Relaxed structures from a DFT study of CH3NHCH2 adsorbed on Si-terminated CoSi2(111)

They can include metastable forms and reference structures, such as a clean host or a free molecule. Learned potentials proposed many of the starting structures, and made any amorphous part.

A slab (C2Co36H6NSi72), relaxed in rev-vdW-DF2 with the first 54 atoms held:
117
Lattice="11.3475 0 0 -5.6737 9.8272 0 0 0 27.5" pbc="T T F"
Si 0 2.184 6
Si 3.783 2.184 6
Si 7.565 2.184 6
Si -1.891 5.46 6
Si 1.891 5.46 6
Si 5.674 5.46 6
Si -3.782 8.735 6
Si 0 8.735 6
Si 3.783 8.735 6
Co 1.891 1.092 6.772
Co 5.674 1.092 6.772
Co 9.456 1.092 6.772
Co 0 4.368 6.772
Co 3.783 4.368 6.772
Co 7.565 4.368 6.772
Co -1.891 7.643 6.772
Co 1.891 7.643 6.772
Co 5.674 7.643 6.772
Si 0 0 7.544
Si 3.783 0 7.544
Si 7.565 0 7.544
Si -1.891 3.276 7.544
Si 1.891 3.276 7.544
Si 5.674 3.276 7.544
Si -3.783 6.552 7.544
Si 0 6.552 7.544
Si 3.783 6.552 7.544
Si 1.891 1.092 9.088
Si 5.674 1.092 9.088
Si 9.456 1.092 9.088
Si 0 4.368 9.088
Si 3.783 4.368 9.088
Si 7.565 4.368 9.088
Si -1.891 7.643 9.088
Si 1.891 7.643 9.088
Si 5.674 7.643 9.088
Co 0 0 9.861
Co 3.783 0 9.861
Co 7.565 0 9.861
Co -1.891 3.276 9.861
Co 1.891 3.276 9.861
Co 5.674 3.276 9.861
Co -3.783 6.552 9.861
Co 0 6.552 9.861
Co 3.783 6.552 9.861
Si 0 2.184 10.633
Si 3.783 2.184 10.633
Si 7.565 2.184 10.633
Si -1.891 5.46 10.633
Si 1.891 5.46 10.633
Si 5.674 5.46 10.633
Si -3.782 8.735 10.633
Si 0 8.735 10.633
Si 3.783 8.735 10.633
Si 7.598 0.002 12.195
Si -1.865 3.26 12.193
Si 1.919 3.258 12.187
Si 5.705 3.268 12.184
Si -3.753 6.531 12.193
Si 0.02 6.518 12.193
Si 3.823 6.532 12.196
Si -5.644 9.812 12.189
Si -1.857 9.808 12.186
Co 0.024 2.169 12.935
Co 3.808 2.168 12.929
Co 1.919 5.439 12.93
Co -3.752 8.722 12.929
Co 0.034 8.707 12.919
Co 3.811 8.726 12.94
Co 7.592 2.195 12.967
Co -1.878 5.433 12.953
Co 5.715 5.443 12.963
Si 1.908 1.08 13.698
Si 5.695 1.076 13.667
Si 9.476 1.085 13.719
Si 0.022 4.353 13.714
Si 3.81 4.35 13.702
Si -1.868 7.628 13.702
Si 1.919 7.625 13.7
Si 5.699 7.636 13.711
Si 7.586 4.36 13.796
Si 3.773 2.149 15.233
Si 0.025 2.17 15.245
Si 1.919 5.435 15.243
Si -3.755 8.748 15.23
Si 0.031 8.697 15.223
Si 7.577 2.206 15.29
Si -1.887 5.435 15.271
Si 5.703 5.452 15.276
Si 3.809 8.729 15.256
Co 5.686 1.048 15.94
Co 1.897 1.081 16.009
Co 9.462 1.092 16.03
Co 3.815 4.346 16.002
Co 0.019 4.361 16.021
Co -1.857 7.632 16.006
Co 1.92 7.617 16.004
Co 5.697 7.64 16.019
Co 7.569 4.388 16.238
Si -3.748 6.643 16.645
Si 5.619 3.189 16.651
Si -1.824 3.252 16.682
Si 1.912 3.268 16.695
Si 0.03 6.548 16.686
Si 3.797 6.534 16.68
Si -5.665 9.826 16.704
Si -1.875 9.818 16.672
Si 1.892 9.795 16.653
C 7.035 4.417 18.245
H 6.824 2.358 18.526
N 6.203 3.18 18.47
H 6.366 5.258 18.488
H 7.885 4.428 18.945
H 4.542 4.002 19.457
H 4.724 2.229 19.632
C 5.262 3.188 19.61
H 5.81 3.34 20.551

A slab (C2Co36H6NSi72), relaxed in rev-vdW-DF2 with the first 54 atoms held:
117
Lattice="11.3475 0 0 -5.6737 9.8272 0 0 0 27.5" pbc="T T F"
Si 0 2.184 6
Si 3.783 2.184 6
Si 7.565 2.184 6
Si -1.891 5.46 6
Si 1.891 5.46 6
Si 5.674 5.46 6
Si -3.782 8.735 6
Si 0 8.735 6
Si 3.783 8.735 6
Co 1.891 1.092 6.772
Co 5.674 1.092 6.772
Co 9.456 1.092 6.772
Co 0 4.368 6.772
Co 3.783 4.368 6.772
Co 7.565 4.368 6.772
Co -1.891 7.643 6.772
Co 1.891 7.643 6.772
Co 5.674 7.643 6.772
Si 0 0 7.544
Si 3.783 0 7.544
Si 7.565 0 7.544
Si -1.891 3.276 7.544
Si 1.891 3.276 7.544
Si 5.674 3.276 7.544
Si -3.783 6.552 7.544
Si 0 6.552 7.544
Si 3.783 6.552 7.544
Si 1.891 1.092 9.088
Si 5.674 1.092 9.088
Si 9.456 1.092 9.088
Si 0 4.368 9.088
Si 3.783 4.368 9.088
Si 7.565 4.368 9.088
Si -1.891 7.643 9.088
Si 1.891 7.643 9.088
Si 5.674 7.643 9.088
Co 0 0 9.861
Co 3.783 0 9.861
Co 7.565 0 9.861
Co -1.891 3.276 9.861
Co 1.891 3.276 9.861
Co 5.674 3.276 9.861
Co -3.783 6.552 9.861
Co 0 6.552 9.861
Co 3.783 6.552 9.861
Si 0 2.184 10.633
Si 3.783 2.184 10.633
Si 7.565 2.184 10.633
Si -1.891 5.46 10.633
Si 1.891 5.46 10.633
Si 5.674 5.46 10.633
Si -3.782 8.735 10.633
Si 0 8.735 10.633
Si 3.783 8.735 10.633
Si 0.022 0.009 12.195
Si -1.855 3.261 12.193
Si 1.914 3.268 12.179
Si 5.704 3.261 12.184
Si -3.739 6.514 12.19
Si 0.029 6.531 12.192
Si 3.792 6.526 12.196
Si -1.868 9.809 12.182
Si 1.92 9.813 12.187
Co 3.808 2.171 12.93
Co 7.594 2.17 12.933
Co 5.702 5.443 12.925
Co -3.765 8.704 12.909
Co 0.025 8.726 12.925
Co 3.805 8.723 12.937
Co 0.027 2.203 12.989
Co -1.845 5.431 12.964
Co 1.892 5.437 12.981
Si 1.916 1.072 13.658
Si 5.701 1.083 13.691
Si 9.479 1.084 13.713
Si 3.801 4.352 13.69
Si 7.587 4.352 13.707
Si -1.871 7.632 13.689
Si 1.909 7.634 13.711
Si 5.687 7.626 13.693
Si 0.018 4.363 13.83
Si 3.831 2.151 15.235
Si 7.581 2.17 15.24
Si 5.691 5.438 15.232
Si -3.782 8.697 15.208
Si 0.015 8.759 15.216
Si 0.043 2.224 15.321
Si -1.861 5.44 15.279
Si 1.895 5.425 15.302
Si 3.796 8.727 15.252
Co 1.922 1.034 15.922
Co 5.707 1.081 16.006
Co 9.492 1.088 16.017
Co 3.801 4.346 15.978
Co 7.582 4.366 16.013
Co -1.905 7.641 15.988
Co 1.908 7.635 16.02
Co 5.678 7.617 16.001
Co 0.005 4.414 16.293
Si -0.019 6.702 16.611
Si -5.646 9.793 16.637
Si 7.587 0 16.691
Si 2.013 3.146 16.708
Si 9.395 3.233 16.672
Si 5.687 3.269 16.679
Si 3.802 6.529 16.664
Si 7.554 6.553 16.679
Si -1.876 9.819 16.657
N 0.525 4.507 18.35
H 1.159 5.319 18.395
C 1.371 3.294 18.51
H 0.712 2.435 18.708
H -1.077 5.592 19.212
H 2.105 3.389 19.328
H -1.179 3.817 19.384
C -0.498 4.678 19.405
H -0.018 4.739 20.396

A slab (C2Co36H6NSi72), relaxed in rev-vdW-DF2 with the first 54 atoms held:
117
Lattice="11.3475 0 0 -5.6737 9.8272 0 0 0 27.5" pbc="T T F"
Si 0 2.184 6
Si 3.783 2.184 6
Si 7.565 2.184 6
Si -1.891 5.46 6
Si 1.891 5.46 6
Si 5.674 5.46 6
Si -3.782 8.735 6
Si 0 8.735 6
Si 3.783 8.735 6
Co 1.891 1.092 6.772
Co 5.674 1.092 6.772
Co 9.456 1.092 6.772
Co 0 4.368 6.772
Co 3.783 4.368 6.772
Co 7.565 4.368 6.772
Co -1.891 7.643 6.772
Co 1.891 7.643 6.772
Co 5.674 7.643 6.772
Si 0 0 7.544
Si 3.783 0 7.544
Si 7.565 0 7.544
Si -1.891 3.276 7.544
Si 1.891 3.276 7.544
Si 5.674 3.276 7.544
Si -3.783 6.552 7.544
Si 0 6.552 7.544
Si 3.783 6.552 7.544
Si 1.891 1.092 9.088
Si 5.674 1.092 9.088
Si 9.456 1.092 9.088
Si 0 4.368 9.088
Si 3.783 4.368 9.088
Si 7.565 4.368 9.088
Si -1.891 7.643 9.088
Si 1.891 7.643 9.088
Si 5.674 7.643 9.088
Co 0 0 9.861
Co 3.783 0 9.861
Co 7.565 0 9.861
Co -1.891 3.276 9.861
Co 1.891 3.276 9.861
Co 5.674 3.276 9.861
Co -3.783 6.552 9.861
Co 0 6.552 9.861
Co 3.783 6.552 9.861
Si 0 2.184 10.633
Si 3.783 2.184 10.633
Si 7.565 2.184 10.633
Si -1.891 5.46 10.633
Si 1.891 5.46 10.633
Si 5.674 5.46 10.633
Si -3.782 8.735 10.633
Si 0 8.735 10.633
Si 3.783 8.735 10.633
Si 3.811 0.001 12.196
Si -1.859 3.259 12.186
Si 1.926 3.26 12.194
Si 5.7 3.264 12.184
Si -3.764 6.526 12.195
Si 0.043 6.518 12.193
Si 3.811 6.53 12.192
Si -5.643 9.812 12.189
Si 1.917 9.808 12.185
Co 0.029 2.169 12.934
Co 7.594 2.168 12.926
Co -1.86 5.44 12.93
Co -3.755 8.721 12.935
Co 0.024 8.708 12.921
Co 3.807 8.722 12.927
Co 3.81 2.193 12.971
Co 1.936 5.432 12.959
Co 5.682 5.438 12.963
Si 1.914 1.082 13.712
Si 5.699 1.078 13.678
Si 9.482 1.08 13.697
Si 0.025 4.352 13.714
Si 7.584 4.35 13.695
Si -1.873 7.625 13.699
Si 1.914 7.628 13.702
Si 5.694 7.633 13.705
Si 3.808 4.357 13.806
Si 0.014 2.167 15.244
Si 7.608 2.151 15.231
Si -1.87 5.434 15.241
Si 0.013 8.703 15.225
Si 3.796 8.748 15.225
Si 3.805 2.206 15.301
Si 1.936 5.428 15.278
Si 5.688 5.444 15.278
Si -3.769 8.722 15.251
Co 1.915 1.085 16.017
Co 5.692 1.057 15.957
Co 9.481 1.079 16.008
Co 7.575 4.345 15.989
Co 0.025 4.358 16.021
Co -1.88 7.616 16.003
Co 1.894 7.63 16.005
Co 5.685 7.636 16.009
Co 3.836 4.379 16.265
Si 3.778 6.643 16.637
Si -1.872 9.791 16.64
Si 1.857 3.242 16.687
Si 5.763 3.183 16.687
Si -1.881 3.268 16.689
Si -3.768 6.532 16.671
Si -0.001 6.547 16.687
Si -5.658 9.821 16.699
Si 1.9 9.818 16.672
C 4.404 4.491 18.265
H 4.899 5.439 18.528
N 5.43 3.4 18.562
H 4.01 1.876 18.849
H 3.547 4.35 18.937
H 6.257 3.797 19.026
H 5.659 1.474 19.405
C 4.903 2.268 19.353
H 4.633 2.619 20.361

A slab (C2Co36H6NSi72), relaxed in rev-vdW-DF2 with the first 54 atoms held:
117
Lattice="11.3475 0 0 -5.6737 9.8272 0 0 0 27.5" pbc="T T F"
Si 0 2.184 6
Si 3.783 2.184 6
Si 7.565 2.184 6
Si -1.891 5.46 6
Si 1.891 5.46 6
Si 5.674 5.46 6
Si -3.782 8.735 6
Si 0 8.735 6
Si 3.783 8.735 6
Co 1.891 1.092 6.772
Co 5.674 1.092 6.772
Co 9.456 1.092 6.772
Co 0 4.368 6.772
Co 3.783 4.368 6.772
Co 7.565 4.368 6.772
Co -1.891 7.643 6.772
Co 1.891 7.643 6.772
Co 5.674 7.643 6.772
Si 0 0 7.544
Si 3.783 0 7.544
Si 7.565 0 7.544
Si -1.891 3.276 7.544
Si 1.891 3.276 7.544
Si 5.674 3.276 7.544
Si -3.783 6.552 7.544
Si 0 6.552 7.544
Si 3.783 6.552 7.544
Si 1.891 1.092 9.088
Si 5.674 1.092 9.088
Si 9.456 1.092 9.088
Si 0 4.368 9.088
Si 3.783 4.368 9.088
Si 7.565 4.368 9.088
Si -1.891 7.643 9.088
Si 1.891 7.643 9.088
Si 5.674 7.643 9.088
Co 0 0 9.861
Co 3.783 0 9.861
Co 7.565 0 9.861
Co -1.891 3.276 9.861
Co 1.891 3.276 9.861
Co 5.674 3.276 9.861
Co -3.783 6.552 9.861
Co 0 6.552 9.861
Co 3.783 6.552 9.861
Si 0 2.184 10.633
Si 3.783 2.184 10.633
Si 7.565 2.184 10.633
Si -1.891 5.46 10.633
Si 1.891 5.46 10.633
Si 5.674 5.46 10.633
Si -3.782 8.735 10.633
Si 0 8.735 10.633
Si 3.783 8.735 10.633
Si 5.689 3.245 12.174
Si -1.854 3.255 12.186
Si 1.923 3.261 12.194
Si 3.802 6.538 12.185
Si -3.753 6.553 12.17
Si 0.031 6.553 12.196
Si -5.64 9.81 12.195
Si -1.863 9.811 12.197
Si 1.912 9.792 12.19
Co 7.585 2.142 12.929
Co 5.684 5.449 12.923
Co -1.856 5.457 12.948
Co 1.914 5.451 12.943
Co 3.806 8.717 12.934
Co 0.029 2.172 12.952
Co 3.807 2.165 12.954
Co -3.752 8.723 12.962
Co 0.017 8.733 12.96
Si 7.572 4.354 13.534
Si 1.917 1.08 13.726
Si 9.483 1.069 13.7
Si 0.029 4.361 13.71
Si 3.804 4.357 13.7
Si -1.871 7.637 13.745
Si 1.906 7.638 13.721
Si 5.695 7.63 13.69
Si 5.689 1.088 13.755
Si 7.602 2.102 15.242
Si 5.729 5.442 15.236
Si 3.81 8.708 15.248
Si 0.043 2.166 15.268
Si 3.807 2.173 15.273
Si -1.82 5.49 15.28
Si 1.928 5.46 15.259
Si -3.753 8.731 15.291
Si -0.001 8.759 15.286
Co 7.671 4.295 15.729
Co 9.495 1.046 16.008
Co 1.922 1.086 16.038
Co 0.051 4.368 16.02
Co 3.828 4.358 15.998
Co 5.708 7.618 15.981
Co 1.899 7.652 16.023
Co 5.699 1.142 16.103
Co -1.895 7.634 16.071
Si -1.847 3.242 16.584
Si 1.935 3.286 16.69
Si 5.797 3.4 16.713
Si 7.55 6.429 16.74
Si 0.022 6.557 16.706
Si 3.791 6.556 16.658
Si -5.649 9.793 16.685
Si -1.862 9.825 16.738
Si 1.911 9.822 16.719
N 6.165 4.495 18.492
H 5.264 4.998 18.514
C 7.261 5.532 18.473
H 8.204 5.025 18.73
H 7.036 6.272 19.261
H 7.152 2.972 19.559
H 5.37 2.949 19.693
C 6.256 3.599 19.667
H 6.325 4.179 20.599

A slab (C2Co36H6NSi72), relaxed in rev-vdW-DF2 with the first 54 atoms held:
117
Lattice="11.3475 0 0 -5.6737 9.8272 0 0 0 27.5" pbc="T T F"
Si 0 2.184 6
Si 3.783 2.184 6
Si 7.565 2.184 6
Si -1.891 5.46 6
Si 1.891 5.46 6
Si 5.674 5.46 6
Si -3.782 8.735 6
Si 0 8.735 6
Si 3.783 8.735 6
Co 1.891 1.092 6.772
Co 5.674 1.092 6.772
Co 9.456 1.092 6.772
Co 0 4.368 6.772
Co 3.783 4.368 6.772
Co 7.565 4.368 6.772
Co -1.891 7.643 6.772
Co 1.891 7.643 6.772
Co 5.674 7.643 6.772
Si 0 0 7.544
Si 3.783 0 7.544
Si 7.565 0 7.544
Si -1.891 3.276 7.544
Si 1.891 3.276 7.544
Si 5.674 3.276 7.544
Si -3.783 6.552 7.544
Si 0 6.552 7.544
Si 3.783 6.552 7.544
Si 1.891 1.092 9.088
Si 5.674 1.092 9.088
Si 9.456 1.092 9.088
Si 0 4.368 9.088
Si 3.783 4.368 9.088
Si 7.565 4.368 9.088
Si -1.891 7.643 9.088
Si 1.891 7.643 9.088
Si 5.674 7.643 9.088
Co 0 0 9.861
Co 3.783 0 9.861
Co 7.565 0 9.861
Co -1.891 3.276 9.861
Co 1.891 3.276 9.861
Co 5.674 3.276 9.861
Co -3.783 6.552 9.861
Co 0 6.552 9.861
Co 3.783 6.552 9.861
Si 0 2.184 10.633
Si 3.783 2.184 10.633
Si 7.565 2.184 10.633
Si -1.891 5.46 10.633
Si 1.891 5.46 10.633
Si 5.674 5.46 10.633
Si -3.782 8.735 10.633
Si 0 8.735 10.633
Si 3.783 8.735 10.633
Si -1.857 3.254 12.193
Si 1.922 3.256 12.181
Si 5.705 3.254 12.193
Si -3.749 6.539 12.188
Si 0.034 6.535 12.192
Si 3.815 6.534 12.192
Si -5.643 9.808 12.193
Si -1.858 9.809 12.193
Si 1.923 9.811 12.191
Co 3.81 2.162 12.95
Co 7.595 2.167 12.948
Co -1.866 5.446 12.926
Co 1.922 5.444 12.944
Co 5.711 5.446 12.926
Co -3.753 8.72 12.936
Co 0.031 8.721 12.945
Co 3.807 8.72 12.941
Co 0.031 2.161 12.952
Si 1.916 1.077 13.709
Si 5.698 1.078 13.716
Si 9.48 1.077 13.716
Si 0.023 4.355 13.686
Si 3.812 4.355 13.685
Si 7.591 4.356 13.708
Si -1.866 7.63 13.708
Si 1.914 7.628 13.714
Si 5.697 7.631 13.704
Si -1.876 5.453 15.238
Si 5.715 5.452 15.235
Si -3.755 8.717 15.247
Si 0.03 2.181 15.28
Si 3.802 2.179 15.277
Si 7.592 2.175 15.265
Si 1.916 5.437 15.273
Si 0.026 8.721 15.261
Si 3.801 8.717 15.254
Co 1.911 1.077 16.006
Co 5.696 1.083 16.022
Co 9.478 1.08 16.025
Co 0.008 4.367 15.965
Co 3.828 4.372 15.961
Co 7.593 4.362 16.015
Co -1.873 7.629 16.013
Co 1.913 7.628 16.024
Co 5.702 7.626 16.007
Si 5.68 9.797 16.637
Si -1.867 3.281 16.681
Si 1.921 3.288 16.741
Si 5.695 3.282 16.668
Si -3.764 6.543 16.697
Si 0.008 6.538 16.673
Si 3.812 6.541 16.673
Si -1.87 9.808 16.667
Si 1.907 9.815 16.69
C 1.987 3.488 18.749
H 1.342 0.823 18.826
H 1.911 4.582 18.857
H 2.988 3.155 19.06
H 0.031 3.057 19.201
N 0.983 2.816 19.487
C 1.183 1.414 19.761
H 0.31 1.005 20.285
H 2.077 1.28 20.389
